Relaxed structures from a DFT study of O on Si's site in Si (Fd-3m)

They can include metastable forms and reference structures, such as a clean host or a free molecule. Learned potentials proposed many of the starting structures, and made any amorphous part.

A periodic cell (OSi255, charge -1, net moment 1 μB), relaxed in HSE06:
256
Lattice="-10.8781 10.8781 10.8781 10.8781 -10.8781 10.8781 10.8781 10.8781 -10.8781" pbc="T T T"
Si 10.873 10.88 -10.87
Si 12.234 9.515 -6.806
Si 9.506 12.247 -6.805
Si 8.143 8.15 -5.452
Si 13.6 8.152 -5.453
Si 10.871 10.881 -5.453
Si 4.074 4.074 -4.058
Si 6.792 6.79 -4.083
Si 12.234 6.784 -4.106
Si 4.078 9.514 -4.077
Si 9.503 9.515 -4.106
Si 6.793 12.242 -4.087
Si 4.079 14.974 -4.08
Si 10.859 8.14 -2.767
Si 5.44 2.721 -2.702
Si 10.875 2.723 -2.716
Si 16.324 2.723 -2.722
Si 2.72 5.441 -2.704
Si 8.155 5.436 -2.719
Si 13.594 5.435 -2.735
Si 5.442 8.156 -2.716
Si 2.719 10.878 -2.719
Si 8.155 10.875 -2.735
Si 5.442 13.605 -2.722
Si 2.717 16.315 -2.704
Si 14.959 1.364 -1.362
Si 6.799 4.08 -1.35
Si 12.236 4.089 -1.358
Si 9.517 6.798 -1.368
Si 14.953 6.798 -1.38
Si 6.808 9.517 -1.358
Si 12.211 9.492 -1.423
Si 4.083 12.24 -1.362
Si 9.517 12.234 -1.38
Si 4.077 1.358 -1.347
Si 9.523 1.359 -1.35
Si 1.352 4.087 -1.345
Si 4.078 6.804 -1.35
Si 1.359 14.951 -1.35
Si 13.565 8.148 -0.051
Si 10.868 10.846 -0.051
Si 5.443 -0.002 0.008
Si 10.885 -0.001 0.005
Si 16.309 0.001 0.005
Si 2.717 2.724 0.008
Si 8.164 2.724 0.008
Si 13.6 2.728 -0.002
Si 5.443 5.445 0.008
Si 10.881 5.456 0.007
Si 2.718 8.166 0.005
Si 8.175 8.162 0.007
Si 5.447 10.881 -0.002
Si 2.72 13.59 0.005
Si -0.006 16.31 0.008
Si 2.721 19.032 0.009
Si 20.39 -1.361 1.364
Si 1.347 1.372 1.366
Si 6.804 1.36 1.364
Si 12.245 1.364 1.36
Si 17.665 1.367 1.364
Si 4.079 4.085 1.364
Si 9.524 4.09 1.362
Si 14.948 4.097 1.363
Si 1.351 6.81 1.364
Si 6.809 6.805 1.362
Si 12.228 6.831 1.371
Si 4.083 9.525 1.36
Si 9.55 9.509 1.371
Si 1.355 12.23 1.36
Si 6.816 12.229 1.363
Si 4.086 14.946 1.364
Si 1.358 17.67 1.364
Si 2.719 0 2.716
Si 8.168 -0.002 2.719
Si 13.597 0 2.722
Si 19.026 0.002 2.719
Si -0.027 2.745 2.715
Si 5.447 2.728 2.72
Si 10.889 2.729 2.718
Si 16.306 2.732 2.721
Si 2.717 5.448 2.719
Si 8.183 5.464 2.726
Si 13.594 5.466 2.721
Si -0.014 8.168 2.721
Si 5.449 8.17 2.718
Si 2.719 10.878 2.722
Si 8.185 10.875 2.721
Si -0.011 13.586 2.718
Si 5.451 13.587 2.721
Si 2.721 16.307 2.719
Si -0.009 19.028 2.72
Si 10.965 8.246 2.778
Si 6.809 -1.37 4.073
Si 12.242 -1.366 4.081
Si 17.663 -1.364 4.071
Si 4.082 1.363 4.072
Si 9.531 1.363 4.071
Si 14.952 1.365 4.081
Si 1.349 4.09 4.073
Si 6.814 4.094 4.072
Si 12.242 4.095 4.081
Si -1.386 6.817 4.078
Si 4.082 6.811 4.071
Si 9.56 6.841 4.071
Si 1.353 9.523 4.081
Si 6.814 9.523 4.081
Si -1.377 12.233 4.081
Si 4.084 12.233 4.081
Si 1.356 14.944 4.071
Si -1.376 17.661 4.072
Si 4.088 17.665 4.073
Si 8.169 -2.734 5.43
Si 13.598 -2.73 5.443
Si 5.445 -0.003 5.425
Si 10.883 0 5.436
Si 16.31 0 5.436
Si -2.732 2.734 5.43
Si 2.716 2.725 5.425
Si 8.173 2.727 5.426
Si 13.596 2.729 5.443
Si -0.015 5.45 5.43
Si 5.446 5.454 5.426
Si 10.885 5.457 5.444
Si -2.756 8.177 5.428
Si 2.719 8.164 5.437
Si 8.176 8.166 5.444
Si -0.011 10.879 5.443
Si 5.448 10.877 5.443
Si -2.738 13.59 5.444
Si 2.719 13.591 5.436
Si -0.009 16.302 5.426
Si 6.802 -4.084 6.792
Si 12.236 -4.096 6.798
Si 4.079 -1.361 6.783
Si 9.522 -1.365 6.791
Si 1.358 1.36 6.783
Si 6.813 1.363 6.772
Si 12.237 1.363 6.801
Si -1.365 4.083 6.792
Si 4.082 4.094 6.772
Si 9.524 4.087 6.795
Si -4.087 6.806 6.804
Si 1.354 6.803 6.791
Si 6.807 6.805 6.795
Si 12.242 6.804 6.819
Si -6.794 9.513 6.822
Si -1.377 9.517 6.798
Si 4.082 9.518 6.801
Si 9.523 9.523 6.819
Si -4.085 12.233 6.82
Si 1.355 12.237 6.801
Si 6.815 12.238 6.798
Si -1.369 14.951 6.795
Si 4.083 14.952 6.791
Si 5.438 -2.72 8.144
Si 2.719 0 8.139
Si 8.161 0.002 8.143
Si -0.001 2.719 8.144
Si 5.457 2.738 8.111
Si 2.721 5.442 8.143
Si 10.877 -8.158 8.178
Si 8.159 -5.441 8.157
Si 10.873 -2.728 8.156
Si 10.874 2.721 8.162
Si -2.722 5.44 8.157
Si 8.161 5.442 8.159
Si -5.439 8.158 8.178
Si -0.008 8.154 8.156
Si 5.44 8.155 8.162
Si 10.876 8.157 8.176
Si -8.159 10.878 8.172
Si -2.718 10.879 8.174
Si 2.719 10.878 8.159
Si 8.156 10.876 8.174
Si 9.51 -9.512 9.533
Si 6.792 -6.784 9.526
Si 9.502 -4.073 9.526
Si 6.799 -1.356 9.499
Si 12.233 -1.362 9.516
Si 4.105 1.386 9.456
Si 9.508 1.361 9.52
Si -4.065 4.073 9.526
Si 1.363 4.079 9.499
Si 6.798 4.079 9.511
Si -6.793 6.791 9.533
Si -1.354 6.783 9.526
Si 4.08 6.788 9.52
Si 9.516 6.797 9.528
Si -9.518 9.519 9.532
Si -4.072 9.511 9.533
Si 1.357 9.514 9.516
Si 6.792 9.518 9.528
Si 5.448 0.032 10.828
Si 2.751 2.728 10.828
Si 8.147 -8.148 10.886
Si 5.426 -5.415 10.883
Si 10.866 -5.428 10.886
Si 8.133 -2.708 10.883
Si 10.869 -0.004 10.876
Si -2.696 2.707 10.883
Si 8.14 2.715 10.885
Si -5.428 5.427 10.886
Si 0.012 5.414 10.883
Si 5.434 5.421 10.885
Si -2.709 8.147 10.886
Si 2.716 8.15 10.876
Si 8.151 8.153 10.886
Si 3.87 -1.152 12.095
Si 1.567 1.15 12.095
Si 9.473 -6.755 12.245
Si 9.5 -1.351 12.241
Si 6.765 1.369 12.25
Si 4.088 4.046 12.249
Si 9.507 4.073 12.24
Si -4.036 6.754 12.245
Si 1.368 6.781 12.241
Si 6.792 6.788 12.24
Si -6.787 9.506 12.244
Si -1.349 9.51 12.242
Si 4.071 9.514 12.238
Si 6.684 -3.965 12.255
Si -1.246 3.965 12.255
O 2.717 -0.002 12.471
Si 8.088 -5.369 13.589
Si 5.252 -2.534 13.58
Si 8.13 0.003 13.599
Si 0.186 2.533 13.58
Si -2.65 5.369 13.589
Si 2.722 5.411 13.599
Si 8.132 5.413 13.605
Si -5.414 8.132 13.593
Si 0.009 8.145 13.599
Si 5.427 8.148 13.596
Si 5.35 2.631 13.658
Si 6.756 4.037 14.949
Si 6.779 -6.773 14.956
Si 4.045 -4.023 14.964
Si 6.741 -1.326 14.964
Si 1.497 -1.222 14.971
Si 3.938 1.219 14.97
Si -1.304 1.326 14.964
Si 1.393 4.022 14.965
Si -4.054 4.06 14.956
Si -1.342 6.773 14.956
Si 4.074 6.782 14.959
Si 5.42 -5.404 16.306
Si 2.689 -2.688 16.344
Si 0.031 -0.031 16.344
Si 5.406 0.032 16.344
Si -2.685 2.701 16.306
Si 2.751 2.687 16.344
Si -5.425 5.427 16.308
Si 0.018 5.403 16.306
Si 5.431 5.421 16.322
Si 1.354 1.365 17.7
Si -1.353 4.072 17.682

A periodic cell (OSi255, charge +1, net moment 1 μB), relaxed in DD-r2SCAN (8.5% exact exchange):
256
Lattice="-10.8755 10.8755 10.8755 10.8755 -10.8755 10.8755 10.8755 10.8755 -10.8755" pbc="T T T"
Si 10.87 10.872 -10.861
Si 9.508 9.508 -9.51
Si 12.223 9.504 -6.804
Si 9.51 12.234 -6.801
Si 8.143 8.142 -5.444
Si 13.588 8.15 -5.448
Si 10.869 10.87 -5.448
Si 8.152 13.593 -5.441
Si 6.79 6.781 -4.083
Si 12.227 6.789 -4.093
Si 4.08 9.513 -4.073
Si 9.507 9.508 -4.093
Si 6.789 12.237 -4.084
Si 4.075 14.956 -4.073
Si 5.434 2.715 -2.708
Si 10.867 2.721 -2.717
Si 16.312 2.717 -2.717
Si 2.716 5.43 -2.713
Si 8.153 5.435 -2.717
Si 13.584 5.427 -2.734
Si 5.44 8.148 -2.717
Si 10.865 8.146 -2.738
Si 2.718 10.875 -2.717
Si 8.146 10.865 -2.734
Si 5.435 13.593 -2.717
Si 2.72 16.32 -2.713
Si 9.512 1.362 -1.356
Si 14.952 1.359 -1.357
Si 6.797 4.078 -1.355
Si 12.23 4.084 -1.356
Si 17.67 4.077 -1.358
Si 4.081 6.793 -1.356
Si 9.516 6.797 -1.36
Si 1.359 9.516 -1.357
Si 6.803 9.512 -1.356
Si 12.233 9.514 -1.401
Si 4.077 12.233 -1.357
Si 1.356 14.957 -1.356
Si 6.795 14.951 -1.358
Si 4.078 1.36 -1.343
Si 20.381 1.359 -1.337
Si 1.359 4.088 -1.337
Si 4.078 17.662 -1.337
Si 1.358 20.39 -1.343
Si 5.442 0.003 0.014
Si 10.875 0.001 0
Si 16.313 -0.002 0
Si 2.721 2.723 0.014
Si 8.161 2.728 0.007
Si 13.591 2.72 -0.001
Si 19.021 2.721 0.014
Si -0.003 5.448 0.014
Si 5.446 5.442 0.007
Si 16.305 5.437 0
Si 10.88 5.454 0.009
Si 13.567 8.134 -0.043
Si 2.719 8.156 0
Si 8.173 8.162 0.008
Si 10.853 10.848 -0.044
Si 5.439 10.872 -0.001
Si 2.717 13.594 0
Si 8.155 13.586 0
Si 5.439 16.302 0.014
Si 2.715 19.027 0.014
Si 4.079 -1.361 1.365
Si 9.524 -1.359 1.367
Si 1.357 1.36 1.365
Si 6.804 1.367 1.366
Si 12.234 1.361 1.36
Si 17.663 1.358 1.367
Si 4.086 4.085 1.366
Si 9.525 4.093 1.364
Si 14.949 4.079 1.361
Si 1.36 6.805 1.367
Si 6.811 6.806 1.364
Si 12.244 6.817 1.375
Si -1.361 9.52 1.361
Si 4.08 9.515 1.36
Si 9.536 9.525 1.375
Si 1.356 12.235 1.36
Si 6.797 12.23 1.361
Si 4.077 14.944 1.367
Si 1.351 17.664 1.366
Si 5.441 -2.723 2.722
Si 10.882 -2.721 2.724
Si 2.718 -0.001 2.723
Si 8.163 0.003 2.721
Si 13.594 0 2.718
Si 19.024 -0.005 2.721
Si -0.004 2.722 2.722
Si 5.462 2.743 2.723
Si 10.881 2.726 2.719
Si 16.306 2.719 2.724
Si -2.724 5.442 2.727
Si 2.722 5.444 2.721
Si 13.598 5.443 2.723
Si 8.219 5.5 2.726
Si -0.002 8.163 2.724
Si 5.445 8.162 2.719
Si 11.043 8.324 2.737
Si 2.718 10.875 2.718
Si 8.162 10.879 2.723
Si -0.008 13.588 2.719
Si 5.438 13.587 2.724
Si 2.714 16.306 2.721
Si -0.025 19.007 2.723
Si 9.521 -4.081 4.08
Si 6.802 -1.359 4.075
Si 12.241 -1.361 4.082
Si 17.665 -1.366 4.078
Si 4.089 1.371 4.071
Si 9.523 1.364 4.078
Si 14.947 1.36 4.082
Si 1.36 4.083 4.074
Si 6.837 4.118 4.073
Si 12.237 4.086 4.082
Si 17.666 4.08 4.08
Si -1.362 6.802 4.08
Si 4.083 6.804 4.078
Si 14.948 6.796 4.095
Si 9.617 6.898 4.069
Si -4.078 9.521 4.095
Si 1.357 9.522 4.082
Si 6.804 9.518 4.082
Si -1.368 12.232 4.082
Si 4.079 12.228 4.082
Si 9.514 12.229 4.095
Si 1.353 14.946 4.078
Si 6.799 14.947 4.08
Si -1.4 17.632 4.073
Si 4.077 17.666 4.075
Si 10.871 -5.439 5.448
Si 8.16 -2.719 5.434
Si 13.596 -2.723 5.443
Si 5.443 0.005 5.428
Si 10.881 0.003 5.436
Si 16.307 -0.004 5.436
Si 2.724 2.724 5.428
Si 8.169 2.733 5.432
Si 13.591 2.722 5.443
Si -5.435 5.438 5.448
Si 0 5.441 5.434
Si 5.451 5.45 5.432
Si 10.888 5.461 5.436
Si -2.72 8.153 5.448
Si 2.722 8.162 5.436
Si 8.179 8.169 5.436
Si -0.004 10.877 5.443
Si 5.441 10.873 5.443
Si -2.743 13.581 5.436
Si 2.715 13.588 5.436
Si -0.015 16.3 5.432
Si 5.436 16.309 5.434
Si -5.459 10.845 5.466
Si 9.514 -6.796 6.811
Si 6.801 -4.083 6.787
Si 12.237 -4.082 6.803
Si 4.079 -1.361 6.775
Si 9.523 -1.362 6.791
Si 1.357 1.36 6.775
Si 6.805 1.366 6.782
Si 12.233 1.361 6.803
Si -1.364 4.082 6.787
Si 4.085 4.086 6.782
Si 9.522 4.093 6.793
Si -4.078 6.795 6.81
Si 1.356 6.804 6.791
Si 6.812 6.803 6.792
Si 12.238 6.812 6.802
Si -1.363 9.518 6.803
Si 4.08 9.514 6.803
Si 9.53 9.52 6.802
Si -4.094 12.23 6.802
Si 1.356 12.236 6.803
Si 6.799 12.232 6.803
Si -6.802 14.938 6.802
Si -1.375 14.946 6.793
Si 4.08 14.946 6.791
Si -6.775 9.493 6.858
Si 5.437 -2.719 8.135
Si 2.718 0 8.127
Si 8.166 0.009 8.141
Si 0 2.718 8.135
Si 5.447 2.728 8.138
Si 2.728 5.447 8.141
Si 10.857 -8.14 8.201
Si 8.151 -5.434 8.163
Si 10.876 -2.718 8.158
Si 10.872 2.726 8.158
Si -2.715 5.433 8.162
Si 8.159 5.44 8.158
Si -5.421 8.138 8.202
Si 0 8.158 8.159
Si 5.445 8.153 8.158
Si 10.878 8.16 8.168
Si -8.157 10.875 8.18
Si -2.727 10.873 8.162
Si 2.718 10.875 8.158
Si 8.163 10.877 8.162
Si 4.091 -4.093 9.485
Si 9.516 -4.077 9.518
Si 6.81 -1.373 9.485
Si -1.374 1.373 9.485
Si 4.079 1.36 9.474
Si 9.509 1.363 9.52
Si 1.345 4.092 9.485
Si 6.796 4.077 9.516
Si -1.358 6.798 9.518
Si 4.081 6.79 9.52
Si 9.515 6.796 9.521
Si -4.068 9.515 9.539
Si 1.36 9.516 9.518
Si 6.8 9.512 9.519
Si 5.459 0.026 10.832
Si 2.745 2.741 10.832
Si 8.156 -2.712 10.875
Si 10.873 0.002 10.874
Si 8.139 2.713 10.884
Si 0.007 5.438 10.875
Si 5.432 5.42 10.884
Si 10.866 5.432 10.882
Si 8.151 8.147 10.882
Si -2.709 8.154 10.889
Si 2.721 8.154 10.874
Si 4.225 -1.507 12.048
Si 1.211 1.507 12.047
Si 9.51 -6.793 12.238
Si 6.795 -4.078 12.222
Si -1.359 4.077 12.222
Si 9.501 4.068 12.24
Si -4.074 6.792 12.237
Si 1.363 6.796 12.237
Si 6.787 6.782 12.239
Si 4.078 9.513 12.235
Si 6.776 1.35 12.25
Si 4.069 4.057 12.251
Si 5.439 -2.721 13.625
Si 8.15 -0.005 13.598
Si 5.27 2.551 13.612
Si -0.002 2.72 13.625
Si -2.715 5.433 13.602
Si 2.714 5.431 13.598
Si 8.093 5.374 13.601
Si 5.431 8.149 13.595
O 2.717 0 14.442
Si 6.695 3.977 14.945
Si 1.587 -1.132 15.021
Si 3.85 1.131 15.02
Si 1.364 4.079 14.97
Si 4.075 6.789 14.958
Si 2.748 -2.699 16.342
Si 0.02 0.03 16.342
Si -2.719 2.722 16.323
Si 2.688 2.698 16.342
Si 5.424 5.414 16.311
Si 1.337 1.381 17.734

A periodic cell (OSi255), relaxed in DD-r2SCAN (8.5% exact exchange):
256
Lattice="-10.8755 10.8755 10.8755 10.8755 -10.8755 10.8755 10.8755 10.8755 -10.8755" pbc="T T T"
Si 10.865 10.875 -10.855
Si 12.221 9.504 -6.809
Si 9.502 12.242 -6.805
Si 8.135 8.143 -5.454
Si 13.593 8.148 -5.457
Si 10.866 10.875 -5.457
Si 6.789 6.784 -4.083
Si 12.228 6.78 -4.111
Si 4.079 9.512 -4.074
Si 9.498 9.51 -4.111
Si 6.795 12.238 -4.084
Si 4.078 14.97 -4.079
Si 4.08 4.081 -4.043
Si 10.853 8.135 -2.775
Si 5.438 2.72 -2.689
Si 10.871 2.726 -2.714
Si 16.318 2.724 -2.722
Si 2.714 5.442 -2.695
Si 8.153 5.435 -2.718
Si 13.589 5.442 -2.733
Si 5.443 8.153 -2.714
Si 2.718 10.876 -2.718
Si 8.16 10.871 -2.733
Si 5.441 13.6 -2.722
Si 2.722 16.308 -2.695
Si 14.954 1.364 -1.363
Si 12.234 4.095 -1.357
Si 9.518 6.8 -1.369
Si 6.813 9.516 -1.357
Si 12.208 9.491 -1.443
Si 4.081 12.237 -1.363
Si 4.078 1.361 -1.332
Si 9.523 1.364 -1.346
Si 20.372 1.366 -1.325
Si 1.351 4.097 -1.325
Si 6.802 4.084 -1.344
Si 4.082 6.805 -1.346
Si 1.353 14.946 -1.346
Si 4.084 17.655 -1.325
Si 1.357 20.391 -1.332
Si 5.446 0 0.02
Si 10.883 -0.001 0.006
Si 16.303 0.001 0.006
Si 2.718 2.728 0.02
Si 8.169 2.733 0.013
Si 13.596 2.729 -0.004
Si 19.009 2.734 0.018
Si -0.016 5.46 0.018
Si 5.45 5.451 0.014
Si 10.887 5.47 0.009
Si 2.717 8.166 0.006
Si 8.188 8.169 0.009
Si 5.447 10.878 -0.004
Si 2.719 13.585 0.006
Si -0.015 16.3 0.013
Si 5.452 16.291 0.018
Si 2.717 19.023 0.02
Si 4.089 -1.371 1.37
Si 9.532 -1.366 1.369
Si 20.377 -1.368 1.368
Si 1.347 1.371 1.37
Si 6.81 1.368 1.368
Si 12.243 1.365 1.359
Si 17.654 1.366 1.369
Si 4.086 4.092 1.368
Si 9.534 4.103 1.364
Si 14.945 4.097 1.36
Si 1.352 6.815 1.369
Si 6.821 6.816 1.364
Si 12.252 6.85 1.361
Si 4.083 9.525 1.359
Si 9.568 9.535 1.36
Si 1.353 12.226 1.359
Si 6.815 12.227 1.36
Si 4.084 14.937 1.369
Si 1.35 17.659 1.368
Si 2.718 0 2.72
Si 8.17 0 2.719
Si 13.593 0 2.722
Si 19.017 0 2.719
Si -0.027 2.745 2.717
Si 5.464 2.746 2.722
Si 10.889 2.733 2.716
Si 16.298 2.732 2.723
Si 2.718 5.452 2.719
Si 8.226 5.508 2.729
Si 13.592 5.467 2.718
Si -0.014 8.171 2.723
Si 5.45 8.172 2.716
Si 2.718 10.875 2.722
Si 8.185 10.875 2.718
Si -0.015 13.579 2.716
Si 5.45 13.58 2.723
Si 2.717 16.299 2.719
Si -0.029 19.005 2.722
Si 11.055 8.338 2.753
Si 6.809 -1.366 4.07
Si 12.24 -1.365 4.084
Si 17.655 -1.366 4.07
Si 4.09 1.372 4.067
Si 9.532 1.366 4.07
Si 14.946 1.365 4.084
Si 1.352 4.091 4.07
Si 6.841 4.123 4.07
Si 12.242 4.097 4.079
Si -1.381 6.813 4.077
Si 4.084 6.814 4.07
Si 9.624 6.907 4.074
Si 1.353 9.522 4.084
Si 6.815 9.524 4.079
Si -1.379 12.227 4.079
Si 4.083 12.229 4.084
Si 1.351 14.937 4.07
Si -1.405 17.628 4.07
Si 4.084 17.66 4.07
Si 8.166 -2.729 5.428
Si 13.596 -2.729 5.443
Si 5.445 0.001 5.418
Si 10.88 0.001 5.437
Si 16.307 -0.001 5.437
Si -2.73 2.729 5.428
Si 2.718 2.727 5.418
Si 8.176 2.733 5.422
Si 13.591 2.729 5.443
Si -0.011 5.448 5.428
Si 5.45 5.458 5.422
Si 10.889 5.462 5.441
Si -2.75 8.166 5.43
Si 2.719 8.162 5.437
Si 8.179 8.171 5.441
Si -0.011 10.878 5.443
Si 5.447 10.873 5.443
Si -2.744 13.58 5.441
Si 2.717 13.589 5.437
Si -0.015 16.293 5.422
Si -5.431 10.85 5.512
Si 9.517 -6.8 6.809
Si 6.8 -4.082 6.785
Si 12.234 -4.094 6.796
Si 4.078 -1.36 6.768
Si 9.517 -1.362 6.791
Si 1.358 1.36 6.768
Si 6.813 1.366 6.765
Si 12.232 1.364 6.802
Si -1.364 4.082 6.785
Si 4.084 4.095 6.764
Si 9.522 4.092 6.792
Si -4.082 6.8 6.809
Si 1.355 6.799 6.791
Si 6.81 6.804 6.792
Si 12.231 6.794 6.833
Si -1.376 9.516 6.796
Si 4.081 9.514 6.802
Si 9.513 9.513 6.833
Si -4.077 12.237 6.833
Si 1.354 12.237 6.802
Si 6.812 12.235 6.796
Si -1.374 14.947 6.792
Si 4.08 14.952 6.791
Si -6.773 9.491 6.876
Si 5.435 -2.717 8.13
Si 2.718 0 8.119
Si 8.152 0.004 8.143
Si 0 2.718 8.13
Si 5.458 2.74 8.1
Si 2.722 5.434 8.143
Si 10.853 -8.136 8.214
Si 8.152 -5.434 8.158
Si 10.87 -2.725 8.153
Si 10.867 2.723 8.161
Si -2.716 5.434 8.158
Si 8.158 5.44 8.158
Si -5.418 8.136 8.213
Si 5.44 8.15 8.161
Si -0.007 8.152 8.153
Si 10.873 8.155 8.187
Si -8.158 10.876 8.192
Si -2.715 10.872 8.181
Si 2.718 10.876 8.157
Si 8.151 10.879 8.18
Si 4.102 1.385 9.433
Si 6.786 -6.782 9.522
Si 4.076 -4.064 9.493
Si 9.5 -4.069 9.522
Si 6.782 -1.358 9.493
Si 12.23 -1.361 9.513
Si -1.346 1.358 9.493
Si 9.498 1.36 9.519
Si -4.064 4.069 9.522
Si 1.36 4.064 9.493
Si 6.793 4.075 9.506
Si -1.351 6.782 9.522
Si 4.077 6.781 9.519
Si 9.509 6.792 9.531
Si 1.357 9.512 9.513
Si 6.789 9.511 9.529
Si -4.061 9.509 9.55
Si 2.695 -2.691 10.82
Si 0.027 -0.022 10.821
Si 5.408 0.023 10.82
Si 2.74 2.69 10.821
Si 5.419 -5.411 10.874
Si 8.128 -2.701 10.874
Si 10.864 -0.003 10.871
Si -2.693 2.701 10.874
Si 8.123 2.706 10.884
Si 0.016 5.411 10.874
Si 5.424 5.405 10.884
Si -2.698 8.142 10.893
Si 2.715 8.146 10.872
Si 8.142 8.143 10.889
Si 3.844 -1.127 12.125
Si 1.593 1.125 12.126
Si 9.472 -6.754 12.244
Si 6.696 -3.978 12.24
Si 9.496 -1.351 12.236
Si 6.743 1.341 12.236
Si -1.26 3.978 12.24
Si 4.058 4.026 12.236
Si 9.49 4.06 12.239
Si -4.036 6.754 12.244
Si 1.366 6.779 12.236
Si 6.777 6.772 12.24
Si 4.068 9.51 12.234
Si 8.09 -5.372 13.591
Si 5.262 -2.545 13.553
Si 8.126 0.001 13.594
Si 0.174 2.544 13.552
Si 5.255 2.538 13.628
Si -2.654 5.372 13.591
Si 2.719 5.408 13.594
Si 8.085 5.367 13.604
Si -5.413 8.131 13.592
Si 0.013 8.144 13.599
Si 5.422 8.143 13.592
O 2.718 0 14.684
Si 4.064 -4.03 14.948
Si 6.748 -1.346 14.948
Si -1.312 1.346 14.948
Si 1.372 4.03 14.948
Si 6.687 3.969 14.949
Si 6.78 -6.777 14.953
Si -4.059 4.063 14.953
Si -1.345 6.777 14.953
Si 4.069 6.779 14.955
Si 1.567 -1.15 15.119
Si 3.868 1.151 15.119
Si 5.428 -5.408 16.305
Si -2.69 2.71 16.305
Si -5.429 5.428 16.304
Si 0.008 5.408 16.305
Si 5.422 5.414 16.316
Si 2.743 -2.727 16.387
Si -0.009 0.026 16.387
Si 2.692 2.727 16.388
Si 1.333 1.385 17.753
